Relaxed surfaces of AgHF2 (P4/mbm)

Miller indices refer to the conventional cell with roughly a = 5.5 Å, c = 3.0 Å. A slab's termination, or an adsorbate's site, needn't be the most stable one. Unless it was free, the lattice is the bulk crystal's, which may come from another functional.

A (001) slab (8 Ag, 16 F and 8 H atoms), relaxed in r2SCAN:
32
Lattice="5.4283 0 0 0 5.4283 0 0 0 26.4911" pbc="T T F"
F 3.711 0.803 7.638
F 2.103 4.623 7.636
H 2.907 5.427 7.609
Ag 2.894 2.712 8.717
Ag 0.188 5.427 8.718
F 4.802 1.913 10.189
H 0.175 2.714 10.192
F 0.98 3.519 10.175
F 2.087 0.808 10.255
F 3.697 4.626 10.267
H 2.896 5.427 10.251
Ag 0.175 0.004 11.734
Ag 2.883 2.709 11.735
F 4.792 1.911 13.22
H 0.171 2.718 13.219
F 0.972 3.52 13.215
F 2.077 0.803 13.271
F 3.686 4.623 13.276
H 2.885 5.424 13.272
Ag 0.169 0.005 14.756
Ag 2.889 2.71 14.757
F 4.801 1.906 16.236
H 0.182 2.716 16.24
F 0.982 3.517 16.224
H 2.889 0 16.299
F 2.087 0.801 16.302
F 3.694 4.624 16.316
Ag 0.18 0.002 17.774
Ag 2.902 2.716 17.773
F 0.997 1.911 18.853
H 0.193 2.715 18.882
F 4.817 3.519 18.855

A (001) slab (8 Ag, 16 F and 8 H atoms), relaxed in r2SCAN with the first 16 atoms held:
32
Lattice="5.4283 0 0 0 5.4283 0 0 0 24.9797" pbc="T T F"
H 2.714 0 10.223
F 1.91 0.805 10.223
F 4.624 1.91 10.223
H 0 2.714 10.223
F 0.805 3.519 10.223
F 3.519 4.624 10.223
Ag 0 0 11.734
Ag 2.714 2.714 11.734
H 2.714 0 13.246
F 1.91 0.805 13.246
F 4.624 1.91 13.246
H 0 2.714 13.246
F 0.805 3.519 13.246
F 3.519 4.624 13.246
Ag 0 0 14.757
Ag 2.714 2.714 14.757
H 2.714 0 7.413
H 0 2.714 7.413
F 1.914 0.8 7.463
F 4.628 1.914 7.463
F 0.8 3.514 7.463
F 3.514 4.628 7.463
Ag 0 0 8.415
Ag 2.714 2.714 8.415
H 2.714 0 16.395
F 1.91 0.804 16.414
F 4.624 1.91 16.414
H 0 2.714 16.395
F 0.804 3.518 16.414
F 3.518 4.624 16.414
Ag 0 0 17.748
Ag 2.714 2.714 17.748

A (111) slab (10 Ag, 20 F and 10 H atoms), relaxed in r2SCAN:
40
Lattice="6.2132 0 0 1.4706 6.0366 0 0 0 25.3071" pbc="T T F"
F 3.19 0.066 7.352
H 3.987 0.691 7.673
H 1.636 3.726 7.949
Ag 0.963 0.739 7.976
F 2.332 2.826 7.955
Ag 4.787 3.779 7.976
F 7.139 4.615 7.955
F 4.912 1.418 8.093
F 3.272 5.011 9.69
Ag 3.269 2.565 10.243
Ag 7.108 5.587 10.243
F 0.84 1.656 10.349
H 6.355 2.552 10.35
F 5.649 3.442 10.349
H 4.033 5.609 10.263
F 3.342 0.185 10.842
F 1.792 3.848 12.023
F 5.612 0.52 12.654
Ag 1.801 1.415 12.654
H 4.908 1.415 12.654
F 4.204 2.311 12.654
H 2.537 4.434 12.654
Ag 5.643 4.434 12.654
F 3.282 5.019 13.284
F 6.474 2.646 14.465
H 3.461 0.278 14.957
F 2.763 1.175 14.958
H 1.04 3.258 15.044
F 5.637 5.425 14.958
Ag 0.334 0.265 15.064
Ag 4.179 3.28 15.064
F 1.802 3.856 15.617
F 4.904 1.412 17.215
Ag 2.64 2.092 17.331
Ag 6.499 5.088 17.331
F 1.271 0.005 17.352
F 4.147 4.252 17.352
H 3.437 5.141 17.358
H 5.829 2.139 17.634
F 6.626 2.765 17.955

A (100) slab (6 Ag, 12 F and 6 H atoms), relaxed in r2SCAN:
24
Lattice="3.0228 0 0 0 5.4283 0 0 0 29.5799" pbc="T T F"
F 1.511 3.792 7.243
H 1.511 2.967 7.84
Ag 0 0.063 8.202
F 1.511 1.916 8.645
F 1.511 4.542 9.992
Ag 0 2.599 10.619
H 1.511 5.362 10.802
F 1.511 0.762 11.553
F 1.511 3.44 12.601
H 1.511 2.658 13.385
Ag 0 5.345 13.485
F 1.511 1.837 14.222
F 1.511 4.551 15.358
Ag 0 2.631 16.095
H 1.511 5.372 16.195
F 1.511 0.726 16.979
F 1.511 3.477 18.027
H 1.511 2.648 18.778
Ag 0 5.313 18.961
F 1.511 1.828 19.588
F 1.511 4.63 20.935
Ag 0 2.778 21.378
H 1.511 0.253 21.74
F 1.511 1.078 22.336

A (101) slab (8 Ag, 16 F and 8 H atoms), relaxed in r2SCAN with the first 14 atoms held:
32
Lattice="5.4283 0 0 0 6.2132 0 0 0 24.4261" pbc="T T F"
Ag 0 2.941 10.232
H 0 6.048 10.232
F 4.624 5.345 10.624
F 1.91 4.379 11.161
Ag 2.714 0.57 11.553
H 2.714 3.677 11.553
F 3.519 2.974 11.944
F 0.805 2.008 12.482
H 0 1.305 12.873
Ag 0 4.412 12.873
F 4.624 0.602 13.265
F 1.91 5.85 13.802
Ag 2.714 2.041 14.194
H 2.714 5.147 14.194
F 0.732 5.581 7.336
H 0.05 4.755 7.622
Ag 0.045 1.566 7.723
F 4.739 3.9 7.958
F 1.964 2.885 8.474
H 2.704 2.143 8.778
Ag 2.726 5.183 8.842
F 3.499 1.324 9.108
F 0.823 0.561 9.925
F 3.537 4.421 14.501
F 0.785 3.658 15.318
H 5.418 2.839 15.648
Ag 0.012 6.012 15.584
F 4.678 2.096 15.952
F 2.025 1.082 16.468
Ag 2.759 3.415 16.703
H 2.764 0.227 16.804
F 3.446 5.614 17.09
